Relaxed structures from a DFT study of F on O's site in amorphous In-Ga-Zn oxide (In:Ga:Zn = 3:2:1)

They can include metastable forms and reference structures, such as a clean host or a free molecule. Learned potentials proposed many of the starting structures, and made any amorphous part.

A periodic cell (FGa24In36O101Zn12, charge +1), relaxed in r2SCAN:
174
Lattice="13.0773 0 0 0 13.0773 0 0 0 13.0773" pbc="T T T"
In 1.59 0.64 0.035
In 3.24 10.84 0.007
In 1.045 3.902 0.286
O 2.821 5.202 0.513
O 5.392 6.764 0.474
In 10.52 9.351 0.549
O 0.885 10.477 0.566
Ga 11.782 1.227 0.798
In 8.701 12.803 0.831
In 8.942 5.15 0.928
O 12.529 8.236 0.909
O 3.198 8.972 1.046
O 2.03 2.275 1.267
O 7.678 11.106 1.337
O 2.764 12.418 1.275
O 4.97 1.417 1.433
O 0.048 0.165 1.54
In 6.799 2.557 1.535
Zn 7.663 8.373 1.496
Ga 1.226 8.804 1.537
O 5.273 4.071 1.798
O 0.178 4.606 2.028
O 10.929 10.856 2.049
O 10.449 5.832 2.144
O 11.369 2.382 2.167
Ga 2.746 5.938 2.168
O 7.809 6.531 2.209
In 12.376 6.485 2.169
O 8.508 3.576 2.286
O 1.36 7.115 2.348
In 12.909 11.321 2.317
Zn 4.382 12.8 2.257
In 3.676 2.783 2.443
O 9.523 8.614 2.438
O 6.104 9.234 2.369
O 9.103 0.629 2.6
In 5.885 5.912 2.6
Ga 4.337 8.733 2.58
Zn 1.416 0.716 2.949
Ga 9.686 2.328 2.897
O 4.124 6.945 2.982
Ga 6.866 10.83 3.133
Ga 12.646 3.346 3.152
O 0.82 9.673 3.151
O 5.938 12.443 3.266
O 2.888 4.501 3.351
O 3.296 0.91 3.541
Ga 10.037 10.051 3.495
O 6.615 2.242 3.743
In 9.477 6.821 3.753
O 0.849 2.288 3.889
O 8.604 11.071 3.984
O 3.707 9.623 4.055
O 0.669 12.251 4.122
O 11.899 6.99 4.215
Zn 9.298 12.948 4.363
O 6.204 5.105 4.513
Ga 6.338 0.635 4.558
O 11.712 3.829 4.604
Zn 12.866 8.666 4.582
Zn 2.033 10.576 4.591
O 9.353 2.248 4.691
In 7.775 3.741 4.797
O 11.252 9.78 4.839
Zn 2.358 5.14 4.969
O 6.298 10.445 5.024
O 9.208 5.301 5.171
Ga 3.443 0.454 5.301
O 8.806 8.243 5.342
O 10.883 12.968 5.439
Ga 4.882 9.425 5.497
O 5.8 7.786 5.621
Ga 12.716 12.733 5.556
O 7.745 13.073 5.647
Ga 1.039 2.493 5.711
In 11.965 5.495 5.809
O 2.955 11.869 5.849
O 5.105 0.86 5.913
O 1.075 9.415 5.899
In 10.959 2.278 5.963
Zn 7.824 11.011 5.964
O 1.029 4.271 6.07
In 5.143 5.899 6.083
O 2.653 1.862 6.219
O 3.092 6.369 6.198
O 12.842 1.372 6.336
Ga 7.406 8.002 6.503
In 10.379 8.944 6.564
O 0.307 6.644 6.838
Zn 2.338 8.073 6.792
O 7.991 3.28 6.934
O 3.85 9.437 7.051
O 9.364 10.777 7.121
O 12.697 11.744 7.122
O 11.047 3.929 7.248
O 10.819 6.915 7.201
O 4.977 4.264 7.336
In 9.387 5.258 7.348
In 7.904 1.131 7.382
Zn 1.567 5.349 7.546
O 7.644 6.419 7.518
Ga 0.515 10.142 7.549
Ga 3.485 11.343 7.548
In 4.147 2.131 7.619
O 10.007 1.223 7.676
In 10.744 12.311 7.665
O 7.156 9.296 7.777
O 11.919 9.267 8.015
Ga 12.505 7.448 8.247
Zn 6.663 3.544 8.278
O 6.065 1.603 8.356
O 1.249 8.489 8.418
O 5.127 11.219 8.413
O 3.644 0.167 8.568
O 1.919 11.042 8.592
O 5.319 7.129 8.783
O 7.646 12.637 8.85
Ga 5.593 12.897 9.018
O 2.351 5.854 9.094
In 5.413 9.244 9.098
In 8.37 10.591 9.119
In 10.362 2.709 9.155
In 4.334 5.202 9.218
O 3.602 3.171 9.31
Ga 6.993 6.532 9.257
O 9.655 4.791 9.454
F 0.891 1.342 9.578
O 10.43 11.524 9.592
O 6.486 4.758 9.72
O 9.544 8.947 9.78
O 12.404 6.725 9.93
Zn 11.279 9.759 9.927
O 8.406 2.478 10.04
In 2.11 12.703 9.987
O 12.101 3.334 10.111
In 2.071 9.189 10.165
O 11.031 0.895 10.407
O 6.894 9.927 10.498
O 5.873 0.052 10.802
O 7.888 6.71 10.825
O 4.088 9.01 10.783
O 13.029 9.525 10.796
In 7.817 0.742 10.874
Ga 12.615 1.715 10.871
In 11.363 5.128 10.86
Ga 3.297 2.631 11
In 8.166 4.399 11.041
In 1.789 5.606 11.039
O 4.018 5.719 11.24
Ga 8.972 8.097 11.286
O 2.175 10.993 11.326
Ga 10.538 12.399 11.345
O 1.791 3.548 11.439
O 3.042 0.818 11.544
O 0.37 12.812 11.536
O 1.837 7.66 11.742
O 8.64 12.086 11.735
In 12.714 7.67 11.898
O 4.803 2.825 12.015
Ga 0.151 10.983 11.987
O 9.895 4.657 12.24
O 13.04 5.53 12.242
O 10.607 7.778 12.164
O 11.321 10.9 12.218
In 3.961 7.574 12.316
In 6.97 10.691 12.409
In 5.097 0.726 12.56
O 12.9 2.125 12.687
In 5.074 4.743 12.816
O 8.373 9.022 12.834
O 7.215 4.303 12.942
O 10.471 0.377 13.027
O 5.157 11.611 13.049
O 7.318 1.145 13.051

A periodic cell (FGa24In36O101Zn12, charge +1), relaxed in HSE06:
174
Lattice="13.0773 0 0 0 13.0773 0 0 0 13.0773" pbc="T T T"
In 1.601 0.629 0.035
In 1.039 3.899 0.274
O 2.805 5.191 0.505
O 5.372 6.748 0.455
In 10.542 9.348 0.558
O 0.875 10.472 0.573
Ga 11.793 1.222 0.801
In 8.691 12.834 0.833
In 8.963 5.14 0.925
O 12.551 8.209 0.907
O 3.203 8.984 1.035
O 2.798 12.406 1.222
O 2.016 2.273 1.252
O 7.68 11.139 1.337
O 4.966 1.422 1.438
O 0.061 0.159 1.54
In 6.792 2.564 1.531
Zn 7.676 8.368 1.506
Ga 1.233 8.805 1.54
O 5.27 4.064 1.779
O 0.147 4.604 2
Ga 2.762 5.946 2.147
O 10.963 10.811 2.062
O 11.377 2.366 2.179
O 8.529 3.545 2.231
O 10.444 5.857 2.151
O 7.806 6.515 2.197
In 12.38 6.488 2.186
O 1.375 7.114 2.349
O 6.108 9.25 2.346
In 12.925 11.319 2.315
Zn 4.364 12.82 2.274
In 3.653 2.792 2.407
O 9.52 8.605 2.452
O 9.137 0.608 2.608
In 5.891 5.894 2.57
Ga 4.348 8.735 2.561
Ga 9.685 2.313 2.892
Zn 1.375 0.743 2.97
O 4.151 6.945 2.952
Ga 6.867 10.836 3.131
Ga 12.629 3.363 3.151
O 0.83 9.679 3.151
O 2.91 4.514 3.335
O 5.92 12.436 3.285
O 3.264 0.923 3.534
Ga 10.036 10.04 3.499
O 6.666 2.236 3.729
In 9.457 6.813 3.758
O 0.855 2.334 3.889
O 3.72 9.603 4.047
O 8.606 11.063 3.981
O 0.638 12.263 4.124
O 11.929 6.977 4.222
Zn 9.292 12.94 4.375
O 6.197 5.085 4.482
Ga 6.337 0.644 4.552
O 11.719 3.848 4.614
Zn 12.865 8.675 4.58
Zn 2.05 10.561 4.603
O 9.369 2.265 4.685
In 7.774 3.734 4.812
O 11.234 9.753 4.848
Zn 2.294 5.139 4.933
O 6.309 10.41 5.011
O 9.172 5.306 5.173
Ga 3.433 0.469 5.295
O 8.795 8.225 5.368
Ga 4.89 9.405 5.49
O 10.862 12.951 5.469
Ga 12.691 12.727 5.563
Ga 1.03 2.494 5.714
O 5.789 7.76 5.668
O 7.73 13.075 5.652
In 11.971 5.503 5.821
O 2.969 11.879 5.841
O 5.089 0.907 5.877
O 1.065 9.424 5.909
In 10.948 2.297 5.972
In 5.089 5.871 6
Zn 7.822 11.003 5.959
O 1.028 4.267 6.08
O 2.634 1.852 6.239
O 3.065 6.371 6.153
O 12.818 1.38 6.303
Ga 7.397 7.991 6.536
In 10.368 8.939 6.569
Zn 2.338 8.085 6.795
O 7.98 3.265 6.926
O 0.3 6.634 6.865
O 3.841 9.447 7.023
O 9.361 10.768 7.128
O 12.68 11.747 7.131
O 11.037 3.942 7.239
O 10.82 6.917 7.189
O 4.965 4.301 7.328
In 7.898 1.126 7.383
In 9.396 5.268 7.352
Zn 1.584 5.36 7.544
Ga 3.475 11.328 7.541
In 4.131 2.126 7.628
O 7.685 6.439 7.565
Ga 0.506 10.147 7.556
O 9.998 1.225 7.684
In 10.729 12.307 7.668
O 7.145 9.309 7.787
O 11.914 9.265 8.017
O 6.058 1.601 8.322
Zn 6.639 3.553 8.253
Ga 12.495 7.454 8.253
O 1.25 8.5 8.429
O 5.089 11.212 8.452
O 3.643 0.174 8.57
O 1.911 11.056 8.585
O 7.626 12.636 8.848
O 5.346 7.159 8.87
Ga 5.583 12.9 9.018
O 2.371 5.83 9.102
In 5.432 9.26 9.144
In 8.369 10.592 9.119
In 10.35 2.691 9.169
In 4.358 5.221 9.217
O 3.65 3.178 9.321
Ga 7.014 6.535 9.284
O 9.663 4.766 9.447
F 0.884 1.317 9.579
O 10.414 11.532 9.591
O 6.507 4.757 9.715
O 9.535 8.963 9.801
O 12.355 6.741 9.931
Zn 11.275 9.769 9.938
In 2.122 12.695 9.992
O 8.423 2.471 10.079
O 12.089 3.312 10.103
In 2.061 9.184 10.177
O 11.035 0.884 10.424
O 6.904 9.96 10.512
O 5.854 0.129 10.786
In 11.375 5.109 10.839
O 7.922 6.707 10.84
O 4.075 9.017 10.801
O 13.03 9.517 10.817
In 7.799 0.748 10.879
Ga 12.615 1.703 10.873
Ga 3.31 2.629 11
In 8.184 4.403 11.041
In 1.819 5.587 11.043
O 4.03 5.706 11.24
Ga 8.99 8.101 11.304
O 2.18 10.986 11.322
O 1.802 3.541 11.437
Ga 10.53 12.4 11.355
O 3.041 0.818 11.54
O 0.389 12.803 11.549
O 1.844 7.639 11.724
O 8.633 12.116 11.744
In 12.722 7.651 11.896
O 4.791 2.82 12.044
Ga 0.151 10.98 11.997
O 9.906 4.696 12.229
O 13.054 5.516 12.198
O 10.626 7.813 12.177
O 11.32 10.903 12.214
In 3.964 7.562 12.294
In 7.001 10.694 12.424
In 5.091 0.721 12.571
O 12.898 2.118 12.683
In 5.095 4.738 12.8
O 8.384 9.029 12.846
O 7.228 4.319 12.929
O 10.477 0.366 13.049
O 5.178 11.606 12.99
O 7.307 1.155 13.064
In 3.275 10.83 13.05

A periodic cell (FGa24In36O101Zn12, charge -1), relaxed in r2SCAN:
174
Lattice="13.0773 0 0 0 13.0773 0 0 0 13.0773" pbc="T T T"
In 1.036 3.84 0.168
O 10.497 0.068 0.3
O 5.335 6.73 0.425
In 10.602 9.222 0.668
O 0.793 10.449 0.667
Ga 11.808 1.135 0.881
O 2.915 4.81 0.889
In 9.015 5.149 0.906
O 3.02 12.445 0.87
O 12.579 8.15 0.953
O 3.221 8.993 1.049
In 8.575 12.771 0.952
O 1.965 2.128 1.065
O 5.026 1.441 1.442
O 7.675 10.989 1.437
O 0.139 0.106 1.52
In 6.856 2.554 1.62
Zn 7.713 8.445 1.571
Ga 1.276 8.806 1.574
O 5.379 4.071 1.739
O 0.208 4.54 1.969
In 3.607 2.908 2.112
O 10.507 5.863 2.136
O 7.886 6.557 2.118
O 11.283 2.298 2.213
In 12.465 6.43 2.24
O 10.973 10.773 2.151
Zn 4.329 12.852 2.232
O 8.564 3.606 2.256
O 1.446 7.055 2.324
In 5.962 5.94 2.429
O 6.085 9.166 2.438
In 12.927 11.301 2.402
Ga 2.729 5.765 2.477
O 9.543 8.598 2.528
Ga 4.303 8.668 2.606
O 8.776 0.684 2.711
Zn 1.368 0.828 2.867
Ga 9.611 2.288 2.962
Ga 12.564 3.331 3.094
O 4.183 6.858 3.054
O 0.862 9.615 3.209
Ga 6.84 10.802 3.205
O 5.917 12.44 3.226
O 3.223 0.923 3.436
Ga 10.073 10.027 3.595
O 2.999 4.316 3.652
O 6.682 2.317 3.79
In 9.555 6.827 3.778
O 0.691 2.262 3.881
O 3.718 9.571 4.097
O 8.627 11.038 4.061
O 0.774 12.229 4.121
O 11.934 6.995 4.247
O 6.314 5.198 4.37
Zn 9.335 12.877 4.377
Ga 6.389 0.66 4.478
O 11.726 3.998 4.543
Zn 2.075 10.612 4.607
Zn 12.931 8.644 4.66
O 9.368 2.382 4.761
O 11.089 0.231 4.876
Zn 1.863 3.405 4.9
In 7.79 3.817 4.884
O 11.305 9.763 4.915
O 6.309 10.464 5.046
Ga 3.403 0.518 5.21
O 9.176 5.408 5.221
O 8.847 8.297 5.435
Ga 4.914 9.412 5.525
Ga 12.733 12.792 5.466
In 4.843 5.837 5.597
O 7.754 13.058 5.618
O 5.088 0.976 5.73
O 5.765 7.757 5.733
In 11.151 2.328 5.806
O 3.031 11.924 5.824
In 12.068 5.512 5.885
O 1.142 9.466 5.936
O 3.024 6.539 6.042
O 2.654 1.99 6.125
Zn 7.855 10.981 6.066
O 12.866 1.308 6.442
Ga 7.389 8.034 6.537
O 0.929 3.9 6.584
In 10.423 9.019 6.666
O 0.397 6.707 6.803
Zn 2.454 8.174 6.827
O 8.103 3.378 7.009
O 12.606 11.703 6.975
O 3.948 9.574 7.124
O 11.028 3.96 7.19
O 5.042 4.401 7.179
Zn 1.866 5.447 7.16
O 10.923 6.964 7.241
O 9.517 10.929 7.207
In 8.036 1.138 7.301
Ga 1.128 2.176 7.355
In 4.362 2.317 7.363
In 9.424 5.406 7.352
Ga 0.57 10.227 7.543
O 10.119 1.205 7.605
Ga 3.568 11.48 7.561
O 7.777 6.632 7.709
O 7.17 9.51 7.665
In 10.979 12.424 8.035
O 12.016 9.281 8.089
O 6.198 1.657 8.155
O 3.834 0.324 8.256
Ga 12.649 7.463 8.26
Zn 6.824 3.519 8.434
O 1.369 8.616 8.461
O 1.904 11.288 8.528
O 5.081 11.334 8.672
In 10.263 2.863 8.938
O 2.47 5.928 8.878
O 7.725 12.694 8.875
Ga 5.661 13.068 9.007
In 4.403 5.267 9.127
O 5.348 7.314 9.111
In 5.443 9.374 9.135
In 8.438 10.634 9.128
In 1.852 0.347 9.173
O 3.779 3.193 9.213
F 12.489 0.49 9.29
Ga 7.02 6.646 9.379
O 9.754 4.917 9.465
O 6.48 4.856 9.726
O 9.573 8.905 9.762
O 10.472 11.486 9.803
O 8.319 2.632 9.87
O 12.634 6.584 9.899
Zn 11.302 9.704 9.99
O 11.959 3.084 10.101
In 2.035 9.409 10.229
O 7.003 9.843 10.488
O 5.981 0.501 10.714
In 1.676 5.668 10.725
O 10.311 0.888 10.839
In 8.064 0.817 10.872
Ga 3.233 2.665 10.863
In 11.453 5.003 10.876
O 7.948 6.702 10.936
O 13.01 9.468 10.863
Ga 12.082 1.463 11.025
In 8.226 4.469 11.035
O 2.623 0.901 11.08
O 4.047 9.28 11.061
O 3.933 5.678 11.236
O 1.755 3.664 11.279
Ga 9.066 8.079 11.312
O 1.942 11.136 11.433
Ga 10.461 12.225 11.641
O 1.849 7.637 11.655
O 12.917 12.832 11.744
In 12.759 7.619 11.942
O 8.556 12.035 11.871
O 4.573 2.754 12.104
Ga 0.096 10.957 12.073
O 9.959 4.569 12.243
O 13.066 5.492 12.223
O 10.664 7.666 12.18
In 3.91 7.543 12.278
O 11.253 10.664 12.309
In 7.086 10.582 12.422
In 5.235 0.741 12.574
O 12.654 2.183 12.684
In 5.077 4.697 12.755
In 3.461 10.764 12.792
O 5.343 11.635 12.803
In 1.56 0.473 12.878
O 7.23 4.34 12.875
O 8.472 8.976 12.878
O 7.392 1.206 13.072

A periodic cell (FGa24In36O101Zn12, charge -1), relaxed in HSE06:
174
Lattice="13.0773 0 0 0 13.0773 0 0 0 13.0773" pbc="T T T"
O 7.387 1.222 0.014
In 1.016 3.827 0.157
O 10.501 0.045 0.328
O 5.317 6.71 0.43
In 10.605 9.216 0.672
O 0.766 10.428 0.677
Ga 11.816 1.119 0.882
O 2.893 4.797 0.881
In 9.004 5.147 0.897
O 3.009 12.417 0.863
O 1.955 2.119 1.029
O 12.576 8.123 0.952
O 3.217 8.995 1.046
In 8.572 12.797 0.951
O 5.007 1.444 1.435
O 7.661 11.032 1.427
O 0.143 0.094 1.528
Zn 7.697 8.414 1.567
Ga 1.27 8.795 1.579
In 6.839 2.532 1.654
O 5.383 4.058 1.714
O 0.155 4.534 1.929
In 3.583 2.922 2.058
O 10.486 5.875 2.133
O 7.86 6.531 2.128
O 11.288 2.278 2.22
O 8.566 3.576 2.19
In 12.451 6.422 2.244
O 10.996 10.727 2.161
Zn 4.314 12.861 2.232
O 1.435 7.042 2.32
In 5.943 5.91 2.443
O 6.082 9.187 2.416
In 12.932 11.291 2.403
Ga 2.728 5.765 2.46
O 9.526 8.586 2.531
Ga 4.307 8.67 2.595
O 8.779 0.689 2.711
Zn 1.357 0.811 2.887
Ga 9.609 2.293 2.946
O 4.181 6.86 3.026
Ga 12.558 3.331 3.084
O 0.872 9.613 3.209
Ga 6.842 10.814 3.192
O 5.909 12.446 3.238
O 3.211 0.907 3.44
O 2.984 4.301 3.606
Ga 10.068 10.007 3.595
O 6.715 2.312 3.799
In 9.546 6.821 3.772
O 0.701 2.279 3.854
O 8.637 11.04 4.048
O 3.732 9.566 4.092
O 0.742 12.219 4.133
O 11.944 6.986 4.243
O 6.277 5.162 4.383
Zn 9.335 12.879 4.367
Ga 6.394 0.659 4.484
O 11.759 4.009 4.55
Zn 2.084 10.609 4.621
O 9.387 2.432 4.738
Zn 12.934 8.652 4.652
O 11.072 0.248 4.902
Zn 1.879 3.396 4.887
In 7.783 3.815 4.91
O 11.299 9.75 4.914
O 6.329 10.452 5.033
Ga 3.418 0.525 5.212
O 9.138 5.427 5.218
O 8.861 8.309 5.453
Ga 4.928 9.415 5.515
Ga 12.712 12.795 5.478
O 7.761 13.067 5.622
O 5.096 1.001 5.723
In 4.88 5.851 5.658
O 5.787 7.763 5.733
In 11.151 2.342 5.795
O 3.053 11.932 5.82
In 12.093 5.521 5.881
O 1.137 9.474 5.951
O 2.675 1.994 6.129
O 3.06 6.546 6.076
Zn 7.87 10.984 6.052
O 12.865 1.328 6.42
Ga 7.402 8.053 6.546
O 0.96 3.905 6.58
In 10.438 9.031 6.667
O 0.402 6.702 6.822
Zn 2.466 8.193 6.836
O 8.104 3.355 7.007
O 12.582 11.713 6.988
O 3.96 9.586 7.104
O 11.018 3.974 7.167
O 5.044 4.398 7.206
Zn 1.881 5.457 7.175
O 10.936 6.976 7.222
O 9.52 10.924 7.216
In 8.035 1.128 7.308
Ga 1.134 2.181 7.334
In 9.441 5.44 7.336
In 4.368 2.31 7.38
O 10.112 1.204 7.62
Ga 0.573 10.245 7.553
Ga 3.569 11.474 7.562
O 7.785 6.638 7.701
O 7.169 9.515 7.681
O 12.023 9.282 8.095
In 10.966 12.428 8.051
O 6.205 1.647 8.158
O 3.856 0.321 8.255
Ga 12.653 7.472 8.264
Zn 6.832 3.509 8.439
O 1.379 8.638 8.477
O 1.898 11.324 8.503
O 5.062 11.325 8.7
In 10.251 2.889 8.905
O 2.479 5.904 8.905
O 7.725 12.688 8.873
Ga 5.665 13.058 9.018
In 1.868 0.37 9.14
In 4.409 5.256 9.149
O 5.357 7.325 9.107
In 8.44 10.631 9.127
O 3.792 3.184 9.227
In 5.457 9.38 9.16
F 12.486 0.502 9.315
O 9.756 4.926 9.437
Ga 7.022 6.65 9.364
O 6.491 4.864 9.714
O 9.565 8.921 9.777
O 10.464 11.492 9.807
O 8.341 2.641 9.882
O 12.614 6.593 9.896
Zn 11.298 9.71 10.002
O 11.918 3.079 10.097
In 2.023 9.363 10.268
O 7.006 9.874 10.498
O 6.004 0.514 10.714
In 1.686 5.657 10.74
In 8.078 0.82 10.858
O 10.304 0.87 10.875
Ga 3.228 2.655 10.871
In 11.454 4.998 10.852
O 7.957 6.719 10.91
O 13.002 9.445 10.888
Ga 12.063 1.462 11.028
In 8.241 4.494 11.017
O 2.59 0.901 11.061
O 4.04 9.249 11.078
O 3.95 5.67 11.243
O 1.76 3.665 11.284
Ga 9.057 8.095 11.322
O 1.942 11.086 11.445
O 1.847 7.607 11.668
Ga 10.453 12.216 11.662
O 12.924 12.819 11.775
In 12.745 7.598 11.948
O 8.549 12.057 11.882
O 4.569 2.747 12.107
Ga 0.092 10.944 12.085
O 9.957 4.637 12.222
O 13.062 5.48 12.189
O 10.657 7.701 12.189
In 3.908 7.525 12.289
O 11.243 10.656 12.309
In 7.093 10.604 12.429
In 5.271 0.752 12.574
O 12.626 2.181 12.679
In 5.111 4.69 12.735
O 7.24 4.38 12.834
In 3.475 10.756 12.783
O 5.339 11.645 12.772
In 1.568 0.451 12.876
O 8.452 8.983 12.887
